Relaxed structures from a DFT study of interstitial C near the interface of SiO2 on the polar faces of 4H-SiC

They can include metastable forms and reference structures, such as a clean host or a free molecule. Learned potentials proposed many of the starting structures, and made any amorphous part.

A periodic cell (C92H8O63Si120), relaxed in r2SCAN:
283
Lattice="11.0972 0 0 -0.4268 11.089 0 -0.8096 0.6209 25.9901" pbc="T T T"
C 4.049 4.635 0.503
C 4.921 1.634 0.644
C 3.159 7.624 0.625
C 7.95 1.041 0.733
C 0.961 5.301 0.725
C 6.147 6.862 0.697
C 8.264 9.027 0.696
C 10.839 0.111 0.758
C 1.875 2.382 0.755
C 10.003 3.051 0.781
C 7.022 3.889 0.774
C 9.172 6.066 0.811
C 0.171 8.288 0.799
C 5.293 9.815 0.779
C 2.307 10.559 0.754
Si 3.615 2.898 1.23
Si 2.743 5.853 1.168
Si 6.585 2.174 1.344
Si 5.727 5.129 1.291
Si 7.842 7.321 1.348
Si 4.867 8.084 1.329
Si 1.884 8.817 1.338
Si 7.022 10.32 1.267
Si 1.448 0.66 1.374
Si 0.594 3.578 1.379
Si 8.727 4.317 1.387
Si -0.237 6.584 1.432
Si 9.971 9.499 1.372
Si 4.023 11.042 1.357
Si 9.622 1.364 1.49
C 2.739 5.842 3.125
C 6.584 2.15 3.233
C 3.609 2.898 3.16
C 5.718 5.11 3.193
C 7.864 7.318 3.232
C 4.867 8.07 3.215
C 1.894 8.803 3.228
C 7.023 10.31 3.19
C 4.024 11.034 3.237
C 1.457 0.667 3.255
C 9.591 1.387 3.327
C 0.607 3.608 3.26
C 8.724 4.355 3.261
C -0.233 6.57 3.287
C 9.988 9.52 3.255
Si 5.299 3.386 3.84
Si 2.328 4.124 3.819
Si 4.438 6.339 3.822
Si 1.485 7.071 3.849
Si 6.581 8.569 3.835
Si 6.16 0.429 3.858
Si 3.174 1.177 3.851
Si 0.199 1.895 3.918
Si 8.287 2.632 3.889
Si 10.434 4.842 3.891
Si 7.427 5.593 3.854
Si 9.57 7.803 3.886
Si 3.595 9.305 3.861
Si 0.608 10.025 3.875
Si 8.716 10.751 3.896
C 5.303 3.38 5.742
C 2.33 4.123 5.734
C 7.431 5.594 5.748
C 4.443 6.34 5.729
C 1.479 7.071 5.748
C 6.581 8.563 5.737
C 6.16 0.418 5.754
C 3.173 1.171 5.754
C 0.19 1.896 5.794
C 8.287 2.632 5.772
C 10.431 4.848 5.772
C 9.573 7.806 5.77
C 3.596 9.302 5.757
C 0.61 10.027 5.77
C 8.714 10.756 5.78
Si 1.471 0.666 6.399
Si 9.569 1.398 6.392
Si 6.575 2.14 6.382
Si 3.602 2.891 6.382
Si 0.626 3.627 6.386
Si 8.716 4.361 6.38
Si 5.72 5.108 6.365
Si 2.75 5.843 6.381
Si -0.231 6.576 6.377
Si 7.855 7.324 6.369
Si 4.873 8.065 6.37
Si 1.895 8.796 6.388
Si 10 9.53 6.398
Si 7.005 10.277 6.395
Si 4.026 11.025 6.387
C 7.854 7.329 8.249
C 1.47 0.668 8.287
C 9.568 1.398 8.268
C 6.573 2.133 8.269
C 3.603 2.884 8.28
C 0.628 3.627 8.27
C 8.719 4.359 8.26
C 5.718 5.109 8.254
C 2.746 5.842 8.278
C -0.23 6.579 8.258
C 4.875 8.065 8.265
C 1.894 8.795 8.28
C 10.002 9.534 8.283
C 7.004 10.281 8.286
C 4.024 11.021 8.285
Si 7.864 0.919 8.919
Si 4.873 1.653 8.94
Si 1.901 2.397 8.92
Si 10.019 3.116 8.876
Si 6.991 3.862 8.862
Si 4.019 4.607 8.914
Si 1.041 5.348 8.916
Si 9.148 6.106 8.855
Si 6.151 6.834 8.892
Si 3.177 7.566 8.917
Si 0.185 8.297 8.909
Si 8.286 9.048 8.905
Si 5.298 9.785 8.921
Si 2.322 10.521 8.915
Si -0.672 11.265 8.906
C 6.983 3.855 10.725
C 9.144 6.109 10.717
C 7.869 0.924 10.826
C 1.904 2.4 10.821
C 10.028 3.11 10.753
C 4.017 4.608 10.817
C 1.039 5.344 10.825
C 6.15 6.836 10.787
C 3.18 7.568 10.824
C 0.18 8.287 10.805
C 8.284 9.052 10.797
C 5.298 9.786 10.826
C 2.318 10.52 10.803
C -0.672 11.27 10.794
C 4.872 1.651 10.869
Si 8.714 4.358 11.219
Si 1.466 0.67 11.41
Si 0.611 3.615 11.449
Si 5.741 5.099 11.386
Si -0.27 6.553 11.425
Si 7.863 7.314 11.396
Si 1.885 8.797 11.427
Si 10.003 9.542 11.401
Si 7.007 10.284 11.443
Si 9.584 1.415 11.451
Si 6.597 2.161 11.462
Si 3.593 2.899 11.5
Si 2.75 5.846 11.458
Si 4.886 8.066 11.469
Si 4.011 10.998 11.482
C 8.698 4.378 12.987
C 5.752 5.097 13.25
C 1.474 0.668 13.265
C -0.296 6.518 13.348
C 7.866 7.312 13.284
C 1.865 8.796 13.301
C 10.006 9.552 13.269
C 7.005 10.296 13.332
C 9.595 1.431 13.4
C 6.611 2.17 13.392
C 0.602 3.603 13.375
C 2.761 5.864 13.364
C 4.899 8.066 13.413
C 4.007 10.98 13.404
C 3.584 2.916 13.465
Si 7.489 5.543 13.842
Si 8.367 2.793 13.916
Si 10.287 4.741 13.888
Si 4.517 6.312 13.928
Si 1.413 7.078 13.919
Si 9.574 7.817 13.866
Si 0.606 10.043 13.894
Si 8.722 10.776 13.926
Si 6.15 0.432 13.975
Si 3.156 1.144 13.968
Si 0.229 1.865 13.989
Si 5.343 3.418 13.966
Si 2.257 4.19 14.041
Si 6.638 8.557 13.973
Si 3.539 9.222 14.042
C 9.052 4.007 15.312
H 1.265 7.161 15.365
C 8.302 5.142 15.51
O 9.532 8.004 15.494
O 0.657 10.214 15.54
O 6.036 0.442 15.591
O 2.953 1.02 15.6
O 0.434 1.664 15.645
O 5.523 3.634 15.594
O 4.773 6.17 15.554
O 6.974 8.594 15.606
O 8.716 10.558 15.565
O 1.983 4.482 15.654
O 3.311 8.948 15.66
H 8.757 5.966 16.053
Si 8.467 9.054 16.146
Si 1.521 0.548 16.227
Si 5.198 4.927 16.523
H 10.385 1.868 17.081
Si 2.399 5.127 17.095
O 2.442 6.746 17.102
Si 3.066 8.247 17.121
Si 6.2 0.768 17.153
O 7.425 1.802 17.317
O 3.879 4.554 17.392
O 6.244 5.316 17.686
O 8.732 8.991 17.714
O 4.863 1.479 17.75
O 4.53 8.189 17.789
O 1.214 11.509 17.828
O 10.004 1.586 17.925
O 6.055 10.425 17.874
O 2.074 9.105 18.074
O 1.498 4.585 18.324
Si 8.588 2.182 18.378
O 8.678 3.795 18.557
Si 5.558 9.084 18.643
O 8.928 6.509 18.71
Si 1.464 10.332 18.944
Si 8.37 8.016 18.951
O 6.76 8.088 19.056
Si 4.538 2.233 19.154
O 2.972 2.607 19.293
Si 5.851 5.063 19.277
O 5.468 3.503 19.433
Si 8.669 5.106 19.501
O 0.047 10.027 19.649
Si 1.862 3.714 19.656
O 8.16 1.441 19.759
H 4.79 5.946 19.751
O 4.826 9.562 19.986
O 0.498 3.023 20.193
O 7.196 5.274 20.158
O 2.486 10.682 20.173
O 4.955 1.173 20.293
O 9.024 8.618 20.286
O 9.777 4.905 20.657
Si 4.039 10.778 20.675
Si 10.079 9.714 20.824
O 2.416 4.663 20.88
Si 8.655 1.182 21.269
Si -0.544 3.63 21.292
O 9.254 11.013 21.325
O 9.49 2.504 21.721
O 1.04 6.714 21.754
O -0.241 9.041 22.078
O 7.335 0.94 22.201
Si 1.634 5.261 22.176
O 4.501 10.68 22.227
O 0.389 4.236 22.497
Si 0.181 7.65 22.758
Si 5.612 11.531 23.064
O 9.953 6.807 23.204
O 2.517 5.521 23.51
O 5.215 1.578 23.835
O 8.823 4.465 24.099
O 1.128 7.924 24.051
O 4.09 3.703 24.221
O 9.756 2.035 24.312
O 5.069 5.99 24.311
O 3.925 8.181 24.267
O 6.666 8.248 24.277
O 2.38 10.118 24.333
O 8.699 10.376 24.331
O 6.152 10.656 24.299
O -0.01 11.239 24.33
O 2.612 1.584 24.364
Si 9.58 5.883 24.47
Si 3.665 5.18 24.605
Si 4.064 2.208 24.749
Si 5.31 7.513 24.819
Si 2.431 8.562 24.765
Si 7.305 9.673 24.832
Si 1.489 11.32 24.901
Si 9.622 11.628 24.882
Si 8.789 3.125 25.042
O 7.438 2.141 25.324
O -0.103 5.667 25.284
O 8.538 6.767 25.353
H 0.983 3.015 25.65
H 6.244 4.498 25.67
H -0.658 8.861 25.694
H 4.453 10.446 25.676

A periodic cell (C92H8O63Si120, charge +1, net moment 1 μB), relaxed in r2SCAN:
283
Lattice="11.0972 0 0 -0.4268 11.089 0 -0.8096 0.6209 25.9901" pbc="T T T"
C 4.066 4.642 0.504
C 4.936 1.641 0.647
C 3.176 7.631 0.625
C 7.965 1.047 0.735
C 0.977 5.308 0.726
C 6.163 6.869 0.699
C 8.281 9.033 0.702
C 10.855 0.118 0.762
C 1.89 2.389 0.758
C 10.017 3.058 0.784
C 7.038 3.896 0.777
C 9.189 6.072 0.815
C 0.188 8.295 0.801
C 5.308 9.822 0.783
C 2.322 10.566 0.756
Si 3.63 2.906 1.229
Si 2.759 5.86 1.165
Si 6.6 2.181 1.344
Si 5.743 5.136 1.289
Si 7.859 7.327 1.348
Si 4.883 8.091 1.328
Si 1.901 8.824 1.336
Si 7.038 10.327 1.266
Si 1.463 0.668 1.373
Si 0.609 3.586 1.379
Si 8.743 4.323 1.388
Si -0.22 6.591 1.432
Si 9.987 9.506 1.373
Si 4.038 11.049 1.357
Si 9.638 1.371 1.491
C 2.756 5.85 3.128
C 6.6 2.159 3.236
C 3.625 2.907 3.163
C 5.735 5.118 3.196
C 7.881 7.325 3.236
C 4.884 8.078 3.217
C 1.91 8.812 3.229
C 7.04 10.319 3.193
C 4.04 11.043 3.24
C 1.473 0.677 3.257
C 9.607 1.397 3.331
C 0.623 3.617 3.263
C 8.741 4.363 3.265
C -0.217 6.578 3.289
C 10.004 9.528 3.259
Si 3.19 1.186 3.848
Si 5.315 3.394 3.838
Si 2.344 4.132 3.818
Si 4.455 6.347 3.819
Si 1.501 7.079 3.846
Si 6.598 8.578 3.832
Si 6.176 0.438 3.856
Si 0.215 1.904 3.916
Si 8.304 2.64 3.889
Si 10.45 4.851 3.89
Si 7.444 5.601 3.853
Si 9.587 7.811 3.884
Si 3.612 9.314 3.857
Si 0.625 10.034 3.871
Si 8.732 10.761 3.895
C 5.318 3.389 5.746
C 2.344 4.132 5.739
C 4.461 6.348 5.732
C 1.496 7.081 5.75
C 6.599 8.573 5.74
C 6.176 0.43 5.757
C 3.19 1.181 5.755
C 0.206 1.907 5.797
C 8.303 2.642 5.778
C 10.447 4.858 5.777
C 7.449 5.603 5.753
C 9.591 7.816 5.772
C 3.614 9.313 5.756
C 0.628 10.038 5.77
C 8.731 10.769 5.783
Si 1.488 0.677 6.394
Si 9.586 1.411 6.392
Si 6.592 2.152 6.381
Si 3.617 2.9 6.377
Si 0.639 3.635 6.387
Si 8.733 4.37 6.378
Si 5.738 5.116 6.362
Si 2.766 5.852 6.374
Si -0.215 6.586 6.374
Si 7.875 7.334 6.364
Si 4.89 8.076 6.361
Si 1.913 8.807 6.38
Si 10.018 9.542 6.389
Si 7.021 10.289 6.387
Si 4.043 11.036 6.381
C 1.487 0.68 8.287
C 9.586 1.414 8.279
C 6.59 2.148 8.278
C 3.618 2.894 8.281
C 0.639 3.636 8.281
C 8.737 4.37 8.268
C 5.739 5.116 8.262
C 2.763 5.853 8.277
C -0.215 6.59 8.263
C 7.875 7.339 8.255
C 4.89 8.078 8.261
C 1.913 8.808 8.275
C 10.02 9.549 8.278
C 7.02 10.293 8.284
C 4.042 11.034 8.284
Si 7.88 0.929 8.915
Si 4.888 1.664 8.934
Si 1.917 2.408 8.918
Si 10.029 3.134 8.89
Si 7.018 3.873 8.869
Si 4.032 4.616 8.9
Si 1.059 5.358 8.91
Si 9.167 6.108 8.856
Si 6.165 6.848 8.873
Si 3.193 7.578 8.906
Si 0.205 8.314 8.895
Si 8.306 9.065 8.886
Si 5.314 9.798 8.912
Si 2.339 10.534 8.907
Si -0.653 11.278 8.9
C 9.162 6.109 10.738
C 7.885 0.933 10.826
C 1.918 2.415 10.824
C 10.034 3.129 10.794
C 7.016 3.87 10.756
C 4.026 4.616 10.813
C 1.058 5.355 10.82
C 6.164 6.851 10.775
C 3.196 7.581 10.817
C 0.201 8.309 10.788
C 8.307 9.076 10.787
C 5.314 9.799 10.822
C 2.336 10.536 10.8
C -0.653 11.284 10.791
C 4.888 1.663 10.871
Si 8.738 4.37 11.29
Si 5.741 5.111 11.334
Si 7.883 7.346 11.332
Si 1.484 0.684 11.407
Si -0.235 6.581 11.401
Si 1.905 8.816 11.416
Si 10.029 9.557 11.392
Si 7.019 10.297 11.437
Si 9.6 1.412 11.45
Si 6.609 2.16 11.457
Si 3.607 2.906 11.499
Si 0.633 3.63 11.458
Si 2.764 5.863 11.45
Si 4.896 8.083 11.456
Si 4.026 11.009 11.479
C 8.726 4.38 13.148
C 5.753 5.112 13.233
C 1.488 0.686 13.263
C -0.255 6.561 13.298
C 7.888 7.347 13.255
C 1.888 8.817 13.293
C 10.027 9.555 13.264
C 7.02 10.3 13.328
C 9.608 1.413 13.392
C 6.622 2.165 13.391
C 0.613 3.626 13.376
C 2.779 5.877 13.36
C 4.911 8.079 13.402
C 4.021 10.99 13.404
C 3.608 2.932 13.473
Si 7.47 5.612 13.499
Si 8.351 2.706 13.936
Si 10.374 4.844 13.933
Si 4.516 6.341 13.928
Si 1.439 7.106 13.905
Si 9.616 7.827 13.85
Si 0.628 10.058 13.892
Si 8.741 10.759 13.929
Si 6.156 0.425 13.98
Si 3.17 1.154 13.973
Si 0.242 1.878 13.993
Si 5.367 3.417 13.969
Si 2.272 4.202 14.042
Si 6.632 8.579 13.967
Si 3.552 9.238 14.045
H 1.265 7.171 15.351
O 4.801 6.178 15.541
O 9.509 7.927 15.475
O 0.677 10.214 15.536
O 6.059 0.442 15.592
O 2.964 1.028 15.6
O 0.444 1.657 15.646
C 8.921 3.408 15.575
O 5.604 3.681 15.578
O 1.98 4.492 15.648
O 6.977 8.569 15.588
O 8.74 10.508 15.561
C 9.812 4.38 15.693
O 3.334 8.943 15.658
Si 8.474 9.004 16.144
Si 1.537 0.547 16.235
Si 5.202 4.94 16.527
H 10.246 4.699 16.637
H 10.357 1.773 17.103
Si 2.402 5.129 17.095
O 2.448 6.744 17.084
Si 3.078 8.245 17.125
Si 6.189 0.729 17.171
O 7.392 1.772 17.378
O 3.882 4.543 17.364
O 4.835 1.423 17.745
O 6.266 5.322 17.667
O 8.742 8.938 17.704
O 4.537 8.156 17.798
O 1.224 11.505 17.831
O 6.058 10.376 17.858
O 9.982 1.513 17.954
O 2.086 9.107 18.067
O 1.503 4.58 18.319
Si 8.58 2.145 18.411
O 8.701 3.765 18.562
O 8.938 6.471 18.719
Si 5.566 9.05 18.656
Si 8.384 7.979 18.959
Si 1.475 10.327 18.951
Si 4.539 2.207 19.143
O 6.772 8.057 19.064
O 2.98 2.605 19.281
Si 5.867 5.039 19.262
O 5.485 3.476 19.368
Si 8.68 5.072 19.519
O 0.056 10.019 19.645
Si 1.872 3.708 19.659
H 4.795 5.913 19.728
O 8.153 1.432 19.799
O 4.836 9.549 19.99
O 0.508 3.017 20.188
O 7.2 5.236 20.157
O 2.5 10.673 20.175
O 4.966 1.165 20.293
O 9.047 8.594 20.28
O 9.78 4.878 20.677
Si 4.053 10.768 20.684
Si -1.004 9.697 20.825
O 2.431 4.659 20.874
Si 8.67 1.162 21.299
Si -0.523 3.609 21.309
O 9.26 10.987 21.329
O 9.522 2.476 21.739
O 1.055 6.703 21.752
O -0.218 9.031 22.074
O 7.353 0.93 22.231
Si 1.655 5.254 22.178
O 4.52 10.673 22.231
O 0.417 4.22 22.501
Si 0.203 7.643 22.76
Si 5.622 11.524 23.08
O 9.972 6.806 23.205
O 2.54 5.519 23.506
O 5.221 1.573 23.84
O 1.152 7.921 24.049
O 8.838 4.469 24.1
O 4.115 3.708 24.225
O 9.774 2.042 24.32
O 5.089 5.996 24.313
O 3.945 8.19 24.269
O 6.689 8.249 24.28
O 2.394 10.124 24.334
O 8.71 10.385 24.333
O 6.156 10.651 24.319
O 0.003 11.241 24.333
O 2.621 1.594 24.368
Si 9.596 5.886 24.473
Si 3.686 5.184 24.605
Si 4.076 2.212 24.752
Si 5.33 7.519 24.819
Si 2.45 8.568 24.764
Si 7.321 9.675 24.837
Si 1.503 11.326 24.901
Si 9.637 11.634 24.886
Si 8.803 3.131 25.045
O 7.451 2.147 25.327
O -0.087 5.67 25.287
O 8.556 6.773 25.357
H 0.999 3.023 25.652
H 6.261 4.505 25.672
H -0.643 8.868 25.696
H 4.467 10.453 25.681

A periodic cell (C92H8O63Si120, charge +1, net moment 1 μB), relaxed in r2SCAN:
283
Lattice="11.0972 0 0 -0.4268 11.089 0 -0.8096 0.6209 25.9901" pbc="T T T"
C 4.071 4.635 0.497
C 4.942 1.635 0.642
C 3.182 7.626 0.62
C 7.971 1.041 0.73
C 0.983 5.302 0.721
C 6.169 6.863 0.693
C 8.287 9.027 0.696
C 10.861 0.112 0.757
C 1.896 2.383 0.753
C 10.023 3.052 0.779
C 7.044 3.89 0.771
C 9.194 6.067 0.81
C 0.194 8.289 0.796
C 5.314 9.816 0.778
C 2.328 10.561 0.751
Si 3.637 2.9 1.224
Si 2.766 5.854 1.16
Si 6.606 2.175 1.338
Si 5.749 5.13 1.283
Si 7.864 7.321 1.343
Si 4.889 8.085 1.323
Si 1.907 8.818 1.332
Si 7.045 10.321 1.261
Si 1.47 0.662 1.369
Si 0.616 3.58 1.374
Si 8.749 4.317 1.383
Si -0.214 6.586 1.427
Si 9.993 9.5 1.367
Si 4.044 11.043 1.353
Si 9.644 1.365 1.486
C 2.764 5.844 3.122
C 6.607 2.153 3.23
C 3.632 2.9 3.158
C 5.742 5.112 3.19
C 7.888 7.319 3.23
C 4.892 8.072 3.212
C 1.918 8.805 3.225
C 7.047 10.313 3.188
C 4.048 11.037 3.236
C 1.481 0.67 3.253
C 9.614 1.39 3.325
C 0.631 3.611 3.257
C 8.748 4.357 3.26
C -0.209 6.572 3.284
C 10.012 9.522 3.253
Si 3.198 1.18 3.845
Si 5.323 3.389 3.833
Si 2.352 4.127 3.812
Si 7.451 5.595 3.847
Si 4.463 6.341 3.815
Si 1.509 7.073 3.842
Si 6.606 8.572 3.828
Si 6.184 0.432 3.852
Si 0.222 1.897 3.91
Si 8.311 2.634 3.883
Si 10.457 4.845 3.884
Si 9.594 7.805 3.879
Si 3.62 9.307 3.853
Si 0.632 10.027 3.867
Si 8.739 10.753 3.889
C 5.328 3.384 5.742
C 2.355 4.127 5.732
C 7.457 5.597 5.747
C 4.471 6.343 5.728
C 1.506 7.074 5.745
C 6.607 8.567 5.735
C 6.186 0.423 5.753
C 3.199 1.175 5.753
C 0.214 1.899 5.791
C 8.311 2.635 5.771
C 10.455 4.851 5.771
C 9.598 7.81 5.768
C 3.624 9.306 5.753
C 0.637 10.031 5.766
C 8.739 10.761 5.777
Si 1.497 0.67 6.388
Si 9.594 1.402 6.383
Si 6.601 2.145 6.376
Si 3.628 2.895 6.374
Si 0.65 3.629 6.375
Si 8.741 4.364 6.371
Si 5.747 5.111 6.36
Si 2.779 5.846 6.37
Si -0.205 6.58 6.366
Si 7.881 7.328 6.361
Si 4.901 8.069 6.361
Si 1.924 8.801 6.375
Si 10.025 9.536 6.385
Si 7.03 10.282 6.386
Si 4.052 11.029 6.378
C 7.882 7.333 8.249
C 1.496 0.673 8.284
C 9.594 1.403 8.268
C 6.6 2.14 8.273
C 3.631 2.891 8.28
C 0.652 3.63 8.268
C 8.745 4.363 8.26
C 5.75 5.112 8.258
C 2.779 5.846 8.275
C -0.203 6.585 8.255
C 4.904 8.069 8.263
C 1.925 8.802 8.272
C 10.027 9.543 8.275
C 7.03 10.285 8.283
C 4.052 11.026 8.281
Si 9.172 6.106 8.844
Si 7.889 0.921 8.911
Si 4.898 1.656 8.93
Si 1.93 2.401 8.904
Si 10.041 3.121 8.867
Si 7.022 3.867 8.864
Si 4.052 4.612 8.91
Si 1.074 5.353 8.892
Si 6.178 6.838 8.887
Si 3.207 7.572 8.906
Si 0.216 8.312 8.882
Si 8.313 9.054 8.893
Si 5.325 9.789 8.914
Si 2.35 10.528 8.903
Si -0.646 11.272 8.896
C 7.021 3.86 10.746
C 9.173 6.107 10.72
C 7.894 0.926 10.826
C 1.935 2.405 10.817
C 10.049 3.115 10.759
C 4.056 4.613 10.824
C 1.076 5.351 10.809
C 6.18 6.839 10.789
C 3.21 7.575 10.819
C 0.215 8.314 10.779
C 8.314 9.057 10.791
C 5.325 9.791 10.825
C 2.346 10.531 10.796
C -0.646 11.279 10.791
C 4.894 1.655 10.864
Si 8.743 4.361 11.238
Si -0.226 6.589 11.345
Si 1.493 0.674 11.402
Si 9.606 1.411 11.443
Si 0.645 3.616 11.398
Si 5.779 5.107 11.4
Si 2.79 5.854 11.448
Si 7.891 7.324 11.381
Si 1.921 8.811 11.413
Si 10.03 9.552 11.388
Si 7.033 10.285 11.439
Si 6.613 2.156 11.451
Si 3.624 2.906 11.496
Si 4.915 8.07 11.465
Si 4.037 11.002 11.478
C 8.758 4.356 13.054
C 1.495 0.683 13.26
C 5.818 5.1 13.28
C -0.234 6.576 13.276
C 7.909 7.315 13.267
C 1.901 8.814 13.289
C 10.04 9.556 13.261
C 7.032 10.291 13.333
C 9.612 1.419 13.414
C 6.62 2.162 13.38
C 0.631 3.614 13.383
C 2.803 5.87 13.359
C 4.931 8.066 13.414
C 4.028 10.984 13.404
C 3.607 2.925 13.461
Si 10.407 4.846 13.587
Si 9.603 7.834 13.846
Si 8.35 2.723 13.9
Si 7.571 5.564 13.853
Si 4.56 6.316 13.94
Si 1.473 7.103 13.898
Si 0.637 10.053 13.89
Si 8.747 10.754 13.934
Si 6.168 0.42 13.978
Si 3.179 1.151 13.971
Si 0.244 1.859 13.991
Si 5.361 3.421 13.979
Si 6.666 8.553 13.968
Si 3.571 9.228 14.046
Si 2.3 4.206 14.05
H 1.258 7.165 15.337
C 8.505 3.689 15.518
O 9.548 7.94 15.477
O 0.676 10.225 15.533
O 6.054 0.442 15.59
O 2.963 1.033 15.599
O 0.445 1.677 15.644
O 5.46 3.625 15.611
O 1.969 4.492 15.648
C 8.176 4.979 15.595
O 4.778 6.165 15.568
O 7.001 8.558 15.598
O 8.753 10.508 15.566
O 3.324 8.936 15.657
Si 8.495 9.002 16.147
Si 1.537 0.555 16.235
H 8.194 5.548 16.518
Si 5.142 4.912 16.552
H 10.365 1.821 17.092
Si 2.355 5.133 17.107
O 2.406 6.749 17.089
Si 3.062 8.241 17.124
Si 6.181 0.736 17.167
O 7.395 1.776 17.358
O 3.828 4.558 17.415
O 6.204 5.297 17.7
O 8.751 8.934 17.71
O 4.834 1.433 17.753
O 4.521 8.151 17.796
O 1.215 11.51 17.831
O 9.981 1.539 17.932
O 6.042 10.383 17.858
O 2.075 9.113 18.062
O 1.45 4.572 18.321
Si 8.576 2.154 18.399
O 8.68 3.774 18.548
Si 5.548 9.052 18.649
O 8.904 6.467 18.716
Si 1.458 10.325 18.949
Si 8.37 7.983 18.963
O 6.759 8.066 19.058
Si 4.511 2.2 19.153
O 2.948 2.591 19.271
Si 5.831 5.03 19.3
O 5.446 3.47 19.414
Si 8.66 5.068 19.523
O 0.035 10.015 19.633
Si 1.842 3.696 19.653
O 8.155 1.43 19.783
H 4.778 5.916 19.784
O 4.814 9.543 19.984
O 0.485 3.001 20.195
O 7.183 5.224 20.169
O 2.476 10.66 20.183
O 4.934 1.154 20.3
O 9.034 8.586 20.288
O 9.766 4.874 20.675
Si 4.03 10.755 20.688
Si 10.084 9.692 20.823
O 2.412 4.645 20.865
Si 8.659 1.158 21.289
Si -0.542 3.605 21.312
O 9.253 10.985 21.324
O 9.498 2.476 21.741
O 1.053 6.698 21.748
O -0.218 9.029 22.067
O 7.337 0.916 22.21
Si 1.646 5.246 22.173
O 4.507 10.656 22.232
O 0.402 4.22 22.5
Si 0.204 7.641 22.755
Si 5.615 11.51 23.072
O 9.973 6.805 23.202
O 2.539 5.505 23.498
O 5.221 1.562 23.835
O 1.157 7.919 24.041
O 8.843 4.465 24.095
O 4.123 3.701 24.22
O 9.781 2.037 24.316
O 5.089 5.991 24.304
O 3.95 8.185 24.263
O 6.693 8.242 24.273
O 2.4 10.121 24.33
O 8.714 10.382 24.327
O 6.16 10.643 24.309
O 0.007 11.233 24.328
O 2.623 1.591 24.365
Si 9.601 5.881 24.468
Si 3.688 5.177 24.597
Si 4.079 2.206 24.748
Si 5.334 7.513 24.812
Si 2.455 8.564 24.758
Si 7.325 9.669 24.831
Si 1.507 11.321 24.897
Si 9.642 11.628 24.881
Si 8.809 3.125 25.04
O 7.457 2.14 25.321
O -0.081 5.666 25.281
O 8.561 6.767 25.353
H 1.005 3.016 25.648
H 6.267 4.499 25.666
H -0.636 8.862 25.691
H 4.472 10.448 25.676
